Relaxed surfaces of LiMo3O6 (P6322)

Miller indices refer to the conventional cell with roughly a = 5.0 Å, c = 10.2 Å. A slab's termination, or an adsorbate's site, needn't be the most stable one. Unless it was free, the lattice is the bulk crystal's, which may come from another functional.

A (0001) slab (4 Li, 12 Mo and 24 O atoms), relaxed in r2SCAN:
40
Lattice="4.9351 0 0 0 8.5479 0 0 0 25.2401" pbc="T T F"
Li 4.925 5.7 7.612
O 0.813 1.424 8.743
O 0.789 4.31 8.719
O 3.333 5.709 8.73
O 0.805 7.077 8.722
O 3.289 2.856 8.75
O 3.287 8.543 8.751
Mo 1.641 0.013 9.933
Mo 4.098 1.42 9.94
Mo 1.648 2.838 9.931
Mo 4.094 4.266 9.977
Mo 1.655 5.683 9.969
Mo 4.117 7.152 9.978
O 0.791 1.456 11.158
O 3.311 2.833 11.174
O 0.807 4.221 11.17
O 3.28 5.742 11.189
O 0.873 7.134 11.171
O 3.254 8.537 11.176
Li 0.052 2.84 12.616
Li 2.416 7.114 12.624
O 4.123 1.468 14.051
O 1.594 2.86 14.07
O 4.149 4.263 14.064
O 1.676 5.73 14.082
O 4.092 7.107 14.066
O 1.661 8.495 14.07
Mo 0.812 1.409 15.272
Mo 3.286 2.878 15.262
Mo 0.826 4.287 15.307
Mo 3.304 5.694 15.3
Mo 0.819 7.112 15.309
Mo 3.309 8.54 15.264
O 1.678 0.036 16.521
O 4.07 1.435 16.51
O 1.663 2.803 16.518
O 4.116 4.269 16.489
O 1.654 5.698 16.497
O 4.114 7.13 16.49
Li 2.478 1.426 17.629

A (0001) slab (2 Li, 6 Mo and 12 O atoms), relaxed in r2SCAN with the first 10 atoms held:
20
Lattice="4.9351 0 0 -2.4676 4.274 0 0 0 23.7905" pbc="T T F"
O 1.671 0.031 9.721
O 4.073 1.432 9.721
O 1.659 2.811 9.721
Li 2.468 1.425 11.17
O 3.264 0.031 12.62
O 0.862 1.432 12.62
O 3.276 2.811 12.62
Mo 1.633 0 13.835
Mo -0.816 1.414 13.835
Mo 1.651 2.86 13.835
O 1.646 0.002 7.306
O 4.11 1.425 7.306
O 1.646 2.847 7.306
Mo 0.816 1.424 8.493
Mo -1.642 2.856 8.493
Mo 0.827 4.268 8.493
O 0.808 1.468 15.116
O -1.6 2.84 15.116
O 0.792 4.24 15.116
Li 0 2.849 16.169
